Relaxed structures from a DFT study of CH4 adsorbed on Al-terminated θ-CuAl2(001) precovered with 8.2 CH3 per nm²

They can include metastable forms and reference structures, such as a clean host or a free molecule. Learned potentials proposed many of the starting structures, and made any amorphous part.

A slab (Al64C13Cu24H40), relaxed in rev-vdW-DF2 with the first 48 atoms held:
141
Lattice="12.0884 0 0 0 12.0884 0 0 0 27.5" pbc="T T F"
Al 3.979 0.957 6
Al 10.023 0.957 6
Al 0.957 2.065 6
Al 7.001 2.065 6
Al 5.088 3.979 6
Al 11.132 3.979 6
Al 2.065 5.088 6
Al 8.11 5.088 6
Al 3.979 7.001 6
Al 10.023 7.001 6
Al 0.957 8.11 6
Al 7.001 8.11 6
Al 5.088 10.023 6
Al 11.132 10.023 6
Al 2.065 11.132 6
Al 8.11 11.132 6
Cu 0 0 7.218
Cu 6.044 0 7.218
Cu 3.022 3.022 7.218
Cu 9.066 3.022 7.218
Cu 0 6.044 7.218
Cu 6.044 6.044 7.218
Cu 3.022 9.066 7.218
Cu 9.066 9.066 7.218
Al 2.065 0.957 8.435
Al 8.11 0.957 8.435
Al 5.088 2.065 8.435
Al 11.132 2.065 8.435
Al 0.957 3.979 8.435
Al 7.001 3.979 8.435
Al 3.979 5.088 8.435
Al 10.023 5.088 8.435
Al 2.065 7.001 8.435
Al 8.11 7.001 8.435
Al 5.088 8.11 8.435
Al 11.132 8.11 8.435
Al 0.957 10.023 8.435
Al 7.001 10.023 8.435
Al 3.979 11.132 8.435
Al 10.023 11.132 8.435
Cu 0 0 9.653
Cu 6.044 0 9.653
Cu 3.022 3.022 9.653
Cu 9.066 3.022 9.653
Cu 0 6.044 9.653
Cu 6.044 6.044 9.653
Cu 3.022 9.066 9.653
Cu 9.066 9.066 9.653
Al 9.949 0.882 10.825
Al 7.006 2.025 10.812
Al 0.97 2.094 10.767
Al 5.075 3.949 10.768
Al 11.127 4.018 10.813
Al 8.184 5.162 10.825
Al 3.905 6.925 10.824
Al 0.963 8.069 10.813
Al 7.013 8.139 10.766
Al 11.12 9.994 10.768
Al 5.082 10.062 10.813
Al 2.14 11.206 10.824
Al 4.011 0.983 11.018
Al 2.033 5.061 11.02
Al 10.056 7.027 11.019
Al 8.078 11.106 11.019
Cu 6.044 6.041 12.023
Cu 0.001 12.087 12.024
Cu 9.068 3.022 12.077
Cu 3.024 9.066 12.077
Cu 3.025 3.022 12.187
Cu 0 6.042 12.249
Cu 9.07 9.068 12.185
Cu 6.043 12.084 12.247
Al 11.287 2.171 12.873
Al 6.85 3.866 12.874
Al 5.244 8.214 12.873
Al 0.806 9.913 12.873
Al 1.791 1.157 13.322
Al 4.264 4.878 13.331
Al 7.843 7.198 13.312
Al 10.309 10.923 13.332
Al 7.786 1.35 13.463
Al 10.358 4.678 13.477
Al 1.738 7.401 13.47
Al 4.314 10.72 13.477
Al 4.937 1.968 13.556
Al 1.114 4.068 13.558
Al 10.981 8.015 13.557
Al 7.159 10.111 13.556
C 1.634 0.666 15.247
C 7.681 6.705 15.235
H 10.867 0.344 15.342
C 4.425 5.367 15.256
H 7.282 5.683 15.314
H 4.821 6.39 15.34
C 10.47 11.411 15.258
H 1.24 11.732 15.332
C 8.06 1.593 15.423
C 10.083 4.434 15.438
C 2.012 7.641 15.431
C 4.044 10.481 15.439
C 4.76 1.957 15.548
C 1.298 4.077 15.55
C 10.799 8 15.549
C 7.342 10.117 15.548
H 7.815 2.642 15.644
H 0.884 1.342 15.686
H 9.096 1.423 15.735
H 10.329 3.385 15.662
H 9.047 4.603 15.748
H 5.175 4.692 15.695
H 6.931 7.381 15.674
H 3.047 7.465 15.744
H 1.772 8.69 15.656
H 4.283 9.431 15.664
H 11.218 10.733 15.697
H 2.55 0.746 15.838
H 3.51 5.29 15.849
H 8.594 6.777 15.831
H 3.01 10.658 15.754
H 9.553 11.335 15.849
H 3.828 2.435 15.874
H 2.234 3.603 15.871
H 9.862 8.469 15.874
H 8.281 9.648 15.869
H 4.807 0.956 15.994
H 7.401 0.961 16.032
H 5.594 2.541 15.96
H 0.469 3.488 15.966
H 1.248 5.077 15.998
H 10.74 5.069 16.046
H 1.35 7.009 16.035
H 10.853 6.998 15.992
H 11.627 8.59 15.966
H 6.516 9.524 15.964
H 4.708 11.112 16.042
H 7.288 11.117 15.997
H 6.897 5.218 17.877
H 7.815 3.686 18.029
H 6.035 3.688 18.236
C 6.957 4.258 18.404
H 7.083 4.439 19.478

A slab (Al64C13Cu24H40), relaxed in rev-vdW-DF2 with the first 48 atoms held:
141
Lattice="12.0884 0 0 0 12.0884 0 0 0 27.5" pbc="T T F"
Al 3.979 0.957 6
Al 10.023 0.957 6
Al 0.957 2.065 6
Al 7.001 2.065 6
Al 5.088 3.979 6
Al 11.132 3.979 6
Al 2.065 5.088 6
Al 8.11 5.088 6
Al 3.979 7.001 6
Al 10.023 7.001 6
Al 0.957 8.11 6
Al 7.001 8.11 6
Al 5.088 10.023 6
Al 11.132 10.023 6
Al 2.065 11.132 6
Al 8.11 11.132 6
Cu 0 0 7.218
Cu 6.044 0 7.218
Cu 3.022 3.022 7.218
Cu 9.066 3.022 7.218
Cu 0 6.044 7.218
Cu 6.044 6.044 7.218
Cu 3.022 9.066 7.218
Cu 9.066 9.066 7.218
Al 2.065 0.957 8.435
Al 8.11 0.957 8.435
Al 5.088 2.065 8.435
Al 11.132 2.065 8.435
Al 0.957 3.979 8.435
Al 7.001 3.979 8.435
Al 3.979 5.088 8.435
Al 10.023 5.088 8.435
Al 2.065 7.001 8.435
Al 8.11 7.001 8.435
Al 5.088 8.11 8.435
Al 11.132 8.11 8.435
Al 0.957 10.023 8.435
Al 7.001 10.023 8.435
Al 3.979 11.132 8.435
Al 10.023 11.132 8.435
Cu 0 0 9.653
Cu 6.044 0 9.653
Cu 3.022 3.022 9.653
Cu 9.066 3.022 9.653
Cu 0 6.044 9.653
Cu 6.044 6.044 9.653
Cu 3.022 9.066 9.653
Cu 9.066 9.066 9.653
Al 9.949 0.882 10.825
Al 7.006 2.025 10.812
Al 0.97 2.094 10.767
Al 5.075 3.949 10.768
Al 11.127 4.018 10.813
Al 8.184 5.162 10.825
Al 3.905 6.925 10.824
Al 0.963 8.068 10.813
Al 7.013 8.139 10.766
Al 11.121 9.994 10.768
Al 5.082 10.062 10.813
Al 2.14 11.206 10.824
Al 4.011 0.982 11.017
Al 2.034 5.061 11.019
Al 10.056 7.027 11.019
Al 8.078 11.106 11.019
Cu 6.044 6.041 12.023
Cu 0.001 12.086 12.024
Cu 9.069 3.022 12.076
Cu 3.025 9.065 12.077
Cu 3.025 3.022 12.187
Cu 0 6.041 12.249
Cu 9.071 9.068 12.185
Cu 6.043 12.083 12.246
Al 11.288 2.171 12.873
Al 6.851 3.865 12.873
Al 5.244 8.213 12.873
Al 0.807 9.912 12.873
Al 1.792 1.157 13.321
Al 4.267 4.875 13.333
Al 7.844 7.197 13.311
Al 10.309 10.922 13.332
Al 7.788 1.347 13.46
Al 10.358 4.677 13.478
Al 1.739 7.4 13.469
Al 4.315 10.719 13.478
Al 4.938 1.967 13.555
Al 1.115 4.068 13.557
Al 10.982 8.015 13.557
Al 7.159 10.11 13.556
C 1.635 0.666 15.246
C 7.683 6.703 15.234
H 10.868 0.342 15.343
C 4.428 5.365 15.258
H 7.285 5.681 15.313
H 4.823 6.388 15.343
C 10.471 11.409 15.258
H 1.242 11.731 15.331
C 8.061 1.59 15.42
C 10.085 4.433 15.439
C 2.013 7.638 15.43
C 4.045 10.48 15.439
C 4.761 1.955 15.547
C 1.299 4.076 15.549
C 10.8 7.999 15.549
C 7.343 10.116 15.547
H 7.817 2.64 15.64
H 0.883 1.341 15.685
H 9.097 1.42 15.733
H 10.331 3.384 15.662
H 5.179 4.69 15.697
H 6.933 7.379 15.674
H 3.048 7.46 15.743
H 1.776 8.689 15.655
H 4.282 9.43 15.664
H 11.22 10.732 15.697
H 2.55 0.747 15.838
H 9.049 4.602 15.751
H 8.597 6.776 15.829
H 3.012 10.659 15.755
H 3.83 2.435 15.874
H 2.235 3.601 15.869
H 3.514 5.285 15.852
H 9.864 8.469 15.875
H 8.281 9.646 15.868
H 9.556 11.332 15.85
H 4.807 0.954 15.993
H 7.402 0.959 16.029
H 5.596 2.538 15.959
H 0.47 3.488 15.966
H 1.251 5.076 15.997
H 10.742 5.067 16.047
H 1.35 7.008 16.034
H 10.854 6.997 15.992
H 11.629 8.588 15.966
H 6.517 9.522 15.963
H 4.711 11.11 16.042
H 7.288 11.115 15.997
H 6.997 5.177 17.868
H 7.847 3.608 18.044
H 6.067 3.688 18.23
C 7.01 4.22 18.404
H 7.13 4.405 19.478

A slab (Al64C13Cu24H40), relaxed in rev-vdW-DF2 with the first 48 atoms held:
141
Lattice="12.0884 0 0 0 12.0884 0 0 0 27.5" pbc="T T F"
Al 3.979 0.957 6
Al 10.023 0.957 6
Al 0.957 2.065 6
Al 7.001 2.065 6
Al 5.088 3.979 6
Al 11.132 3.979 6
Al 2.065 5.088 6
Al 8.11 5.088 6
Al 3.979 7.001 6
Al 10.023 7.001 6
Al 0.957 8.11 6
Al 7.001 8.11 6
Al 5.088 10.023 6
Al 11.132 10.023 6
Al 2.065 11.132 6
Al 8.11 11.132 6
Cu 0 0 7.218
Cu 6.044 0 7.218
Cu 3.022 3.022 7.218
Cu 9.066 3.022 7.218
Cu 0 6.044 7.218
Cu 6.044 6.044 7.218
Cu 3.022 9.066 7.218
Cu 9.066 9.066 7.218
Al 2.065 0.957 8.435
Al 8.11 0.957 8.435
Al 5.088 2.065 8.435
Al 11.132 2.065 8.435
Al 0.957 3.979 8.435
Al 7.001 3.979 8.435
Al 3.979 5.088 8.435
Al 10.023 5.088 8.435
Al 2.065 7.001 8.435
Al 8.11 7.001 8.435
Al 5.088 8.11 8.435
Al 11.132 8.11 8.435
Al 0.957 10.023 8.435
Al 7.001 10.023 8.435
Al 3.979 11.132 8.435
Al 10.023 11.132 8.435
Cu 0 0 9.653
Cu 6.044 0 9.653
Cu 3.022 3.022 9.653
Cu 9.066 3.022 9.653
Cu 0 6.044 9.653
Cu 6.044 6.044 9.653
Cu 3.022 9.066 9.653
Cu 9.066 9.066 9.653
Al 9.949 0.881 10.824
Al 7.006 2.026 10.814
Al 0.968 2.095 10.768
Al 5.075 3.949 10.766
Al 11.126 4.02 10.813
Al 8.184 5.162 10.824
Al 3.905 6.926 10.824
Al 0.962 8.07 10.814
Al 7.013 8.139 10.768
Al 11.119 9.994 10.767
Al 5.081 10.064 10.812
Al 2.139 11.206 10.825
Al 4.01 0.983 11.018
Al 2.032 5.062 11.017
Al 10.054 7.028 11.019
Al 8.076 11.106 11.018
Cu 0.001 0.003 12.024
Cu 6.046 6.048 12.023
Cu 9.063 3.022 12.077
Cu 3.019 9.066 12.078
Cu 6.044 0.004 12.248
Cu 3.017 3.021 12.185
Cu -0.001 6.049 12.248
Cu 9.062 9.066 12.187
Al 11.28 2.176 12.872
Al 6.844 3.875 12.873
Al 5.238 8.222 12.872
Al 0.8 9.919 12.873
Al 1.776 1.17 13.336
Al 4.246 4.893 13.31
Al 7.822 7.212 13.334
Al 10.293 10.935 13.317
Al 7.771 1.369 13.479
Al 10.346 4.691 13.467
Al 1.727 7.414 13.481
Al 4.303 10.735 13.467
Al 4.929 1.978 13.553
Al 1.104 4.075 13.552
Al 10.972 8.022 13.557
Al 7.15 10.119 13.557
C 4.401 5.388 15.234
C 10.451 11.428 15.242
H 10.845 0.362 15.326
C 1.615 0.682 15.262
H 7.261 5.699 15.342
H 4.8 6.408 15.318
C 7.659 6.721 15.259
H 1.22 11.748 15.347
C 8.039 1.611 15.441
C 10.074 4.449 15.428
C 1.997 7.657 15.443
C 4.029 10.498 15.428
C 4.741 1.974 15.544
C 1.286 4.09 15.542
C 10.787 8.014 15.548
C 7.33 10.133 15.549
H 0.865 1.358 15.701
H 7.799 2.661 15.665
H 10.315 3.4 15.652
H 9.039 4.624 15.741
H 5.145 4.709 15.678
H 6.91 7.398 15.699
H 1.751 8.705 15.668
H 4.271 9.449 15.655
H 2.994 10.672 15.74
H 11.201 10.753 15.681
H 9.072 1.433 15.759
H 3.483 5.314 15.823
H 3.033 7.487 15.757
H 9.536 11.348 15.834
H 2.531 0.761 15.854
H 3.802 2.445 15.861
H 2.222 3.617 15.865
H 8.574 6.796 15.852
H 9.848 8.483 15.869
H 8.265 9.66 15.875
H 4.794 0.976 15.996
H 7.373 0.98 16.044
H 5.566 2.569 15.962
H 0.457 3.501 15.961
H 1.237 5.091 15.988
H 10.736 5.082 16.032
H 1.338 7.022 16.049
H 10.841 7.014 15.997
H 11.612 8.607 15.966
H 6.499 9.546 15.965
H 4.689 11.132 16.032
H 7.279 11.135 15.993
H 4.012 3.155 18.442
H 2.443 4.013 18.52
H 3.971 4.944 18.482
C 3.489 4.03 18.848
H 3.531 4.007 19.943

A slab (Al64C13Cu24H40), relaxed in rev-vdW-DF2 with the first 48 atoms held:
141
Lattice="12.0884 0 0 0 12.0884 0 0 0 27.5" pbc="T T F"
Al 3.979 0.957 6
Al 10.023 0.957 6
Al 0.957 2.065 6
Al 7.001 2.065 6
Al 5.088 3.979 6
Al 11.132 3.979 6
Al 2.065 5.088 6
Al 8.11 5.088 6
Al 3.979 7.001 6
Al 10.023 7.001 6
Al 0.957 8.11 6
Al 7.001 8.11 6
Al 5.088 10.023 6
Al 11.132 10.023 6
Al 2.065 11.132 6
Al 8.11 11.132 6
Cu 0 0 7.218
Cu 6.044 0 7.218
Cu 3.022 3.022 7.218
Cu 9.066 3.022 7.218
Cu 0 6.044 7.218
Cu 6.044 6.044 7.218
Cu 3.022 9.066 7.218
Cu 9.066 9.066 7.218
Al 2.065 0.957 8.435
Al 8.11 0.957 8.435
Al 5.088 2.065 8.435
Al 11.132 2.065 8.435
Al 0.957 3.979 8.435
Al 7.001 3.979 8.435
Al 3.979 5.088 8.435
Al 10.023 5.088 8.435
Al 2.065 7.001 8.435
Al 8.11 7.001 8.435
Al 5.088 8.11 8.435
Al 11.132 8.11 8.435
Al 0.957 10.023 8.435
Al 7.001 10.023 8.435
Al 3.979 11.132 8.435
Al 10.023 11.132 8.435
Cu 0 0 9.653
Cu 6.044 0 9.653
Cu 3.022 3.022 9.653
Cu 9.066 3.022 9.653
Cu 0 6.044 9.653
Cu 6.044 6.044 9.653
Cu 3.022 9.066 9.653
Cu 9.066 9.066 9.653
Al 9.949 0.882 10.824
Al 7.006 2.026 10.813
Al 0.968 2.095 10.767
Al 5.075 3.949 10.768
Al 11.126 4.019 10.813
Al 8.184 5.162 10.825
Al 3.905 6.926 10.825
Al 0.962 8.07 10.813
Al 7.013 8.139 10.768
Al 11.12 9.994 10.767
Al 5.082 10.063 10.813
Al 2.139 11.207 10.824
Al 4.011 0.983 11.018
Al 2.032 5.062 11.019
Al 10.056 7.027 11.019
Al 8.077 11.105 11.018
Cu 0 0.001 12.024
Cu 6.045 6.045 12.023
Cu 9.065 3.021 12.077
Cu 3.022 9.067 12.077
Cu 6.044 0.001 12.247
Cu 3.019 3.023 12.186
Cu 0 6.045 12.249
Cu 9.067 9.066 12.186
Al 11.283 2.174 12.873
Al 6.847 3.873 12.873
Al 5.239 8.218 12.873
Al 0.804 9.916 12.873
Al 1.782 1.165 13.329
Al 4.253 4.888 13.321
Al 7.828 7.207 13.328
Al 10.302 10.928 13.325
Al 7.776 1.365 13.476
Al 10.351 4.686 13.47
Al 1.734 7.407 13.474
Al 4.309 10.73 13.471
Al 4.931 1.976 13.553
Al 1.108 4.072 13.557
Al 10.977 8.018 13.557
Al 7.154 10.115 13.553
C 4.412 5.378 15.246
C 10.462 11.419 15.25
H 10.851 0.356 15.333
C 1.623 0.674 15.255
H 7.267 5.699 15.339
H 4.812 6.399 15.331
C 7.668 6.719 15.254
H 1.232 11.738 15.338
C 8.04 1.599 15.438
C 10.072 4.442 15.43
C 2.01 7.654 15.435
C 4.043 10.495 15.433
C 4.742 1.969 15.543
C 1.286 4.087 15.549
C 10.798 8.006 15.549
C 7.344 10.127 15.542
H 0.871 1.347 15.693
H 7.806 2.65 15.665
H 10.315 3.392 15.654
H 9.036 4.613 15.739
H 5.159 4.699 15.685
H 6.922 7.399 15.694
H 3.047 7.485 15.744
H 1.765 8.703 15.658
H 4.28 9.445 15.66
H 11.218 10.748 15.687
H 2.539 0.756 15.846
H 9.071 1.414 15.759
H 3.496 5.304 15.838
H 8.584 6.793 15.845
H 3.011 10.676 15.753
H 9.549 11.335 15.845
H 3.808 2.448 15.862
H 2.223 3.618 15.877
H 9.861 8.475 15.875
H 8.275 9.641 15.862
H 4.786 0.97 15.992
H 7.368 0.971 16.036
H 5.573 2.554 15.963
H 0.458 3.495 15.964
H 1.229 5.088 15.993
H 10.73 5.075 16.039
H 1.354 7.019 16.044
H 10.854 7.006 15.995
H 11.625 8.598 15.964
H 6.508 9.553 15.966
H 4.712 11.125 16.032
H 7.311 11.13 15.985
H 6.431 11.247 18.421
H 6.261 0.942 18.467
H 4.814 11.989 18.628
C 5.88 12.083 18.868
H 6.012 12.068 19.956

A slab (Al64C13Cu24H40), relaxed in rev-vdW-DF2 with the first 48 atoms held:
141
Lattice="12.0884 0 0 0 12.0884 0 0 0 27.5" pbc="T T F"
Al 3.979 0.957 6
Al 10.023 0.957 6
Al 0.957 2.065 6
Al 7.001 2.065 6
Al 5.088 3.979 6
Al 11.132 3.979 6
Al 2.065 5.088 6
Al 8.11 5.088 6
Al 3.979 7.001 6
Al 10.023 7.001 6
Al 0.957 8.11 6
Al 7.001 8.11 6
Al 5.088 10.023 6
Al 11.132 10.023 6
Al 2.065 11.132 6
Al 8.11 11.132 6
Cu 0 0 7.218
Cu 6.044 0 7.218
Cu 3.022 3.022 7.218
Cu 9.066 3.022 7.218
Cu 0 6.044 7.218
Cu 6.044 6.044 7.218
Cu 3.022 9.066 7.218
Cu 9.066 9.066 7.218
Al 2.065 0.957 8.435
Al 8.11 0.957 8.435
Al 5.088 2.065 8.435
Al 11.132 2.065 8.435
Al 0.957 3.979 8.435
Al 7.001 3.979 8.435
Al 3.979 5.088 8.435
Al 10.023 5.088 8.435
Al 2.065 7.001 8.435
Al 8.11 7.001 8.435
Al 5.088 8.11 8.435
Al 11.132 8.11 8.435
Al 0.957 10.023 8.435
Al 7.001 10.023 8.435
Al 3.979 11.132 8.435
Al 10.023 11.132 8.435
Cu 0 0 9.653
Cu 6.044 0 9.653
Cu 3.022 3.022 9.653
Cu 9.066 3.022 9.653
Cu 0 6.044 9.653
Cu 6.044 6.044 9.653
Cu 3.022 9.066 9.653
Cu 9.066 9.066 9.653
Al 9.949 0.882 10.825
Al 7.006 2.026 10.813
Al 0.969 2.095 10.768
Al 5.075 3.95 10.767
Al 11.126 4.019 10.812
Al 8.183 5.162 10.825
Al 3.905 6.926 10.824
Al 0.963 8.07 10.813
Al 7.012 8.139 10.767
Al 11.12 9.993 10.766
Al 5.081 10.064 10.813
Al 2.139 11.207 10.824
Al 4.011 0.983 11.019
Al 2.033 5.061 11.018
Al 10.055 7.027 11.019
Al 8.076 11.105 11.019
Cu 0 0.002 12.023
Cu 6.044 6.045 12.024
Cu 9.065 3.022 12.077
Cu 3.02 9.067 12.077
Cu 6.044 0.002 12.249
Cu 3.02 3.022 12.186
Cu 0.001 6.048 12.247
Cu 9.063 9.064 12.185
Al 11.283 2.177 12.874
Al 6.846 3.872 12.873
Al 5.238 8.219 12.873
Al 0.801 9.918 12.873
Al 1.783 1.164 13.328
Al 4.254 4.886 13.322
Al 7.825 7.208 13.33
Al 10.291 10.933 13.312
Al 7.776 1.365 13.476
Al 10.348 4.692 13.464
Al 1.73 7.411 13.477
Al 4.307 10.731 13.471
Al 4.931 1.975 13.557
Al 1.109 4.074 13.556
Al 10.975 8.021 13.556
Al 7.152 10.117 13.557
C 4.412 5.376 15.248
C 10.454 11.427 15.235
H 10.851 0.36 15.315
C 1.621 0.675 15.253
H 7.268 5.698 15.34
H 4.805 6.399 15.333
C 7.664 6.72 15.256
H 1.226 11.74 15.337
C 8.05 1.609 15.437
C 10.075 4.45 15.425
C 2.001 7.65 15.438
C 4.034 10.49 15.432
C 4.748 1.966 15.549
C 1.286 4.085 15.547
C 10.791 8.014 15.548
C 7.335 10.132 15.549
H 10.319 3.401 15.646
H 0.871 1.35 15.691
H 9.086 1.438 15.747
H 7.806 2.658 15.661
H 9.04 4.622 15.738
H 5.162 4.701 15.687
H 6.915 7.397 15.695
H 1.762 8.7 15.664
H 4.274 9.44 15.657
H 2.999 10.666 15.745
H 11.204 10.751 15.674
H 2.536 0.753 15.847
H 3.496 5.296 15.839
H 8.58 6.797 15.848
H 3.035 7.472 15.754
H 9.54 11.353 15.832
H 3.811 2.439 15.871
H 2.219 3.606 15.873
H 9.853 8.485 15.869
H 8.271 9.662 15.874
H 4.798 0.966 15.996
H 7.393 0.975 16.045
H 5.576 2.555 15.966
H 0.453 3.5 15.959
H 1.239 5.085 15.995
H 10.735 5.082 16.032
H 1.336 7.019 16.041
H 10.845 7.015 15.997
H 11.617 8.608 15.964
H 6.507 9.542 15.967
H 4.696 11.122 16.037
H 7.281 11.133 15.993
H 11.264 0.787 17.873
H 10.314 2.301 18.009
H 0.003 2.335 18.231
C 11.18 1.748 18.394
H 11.049 1.57 19.468
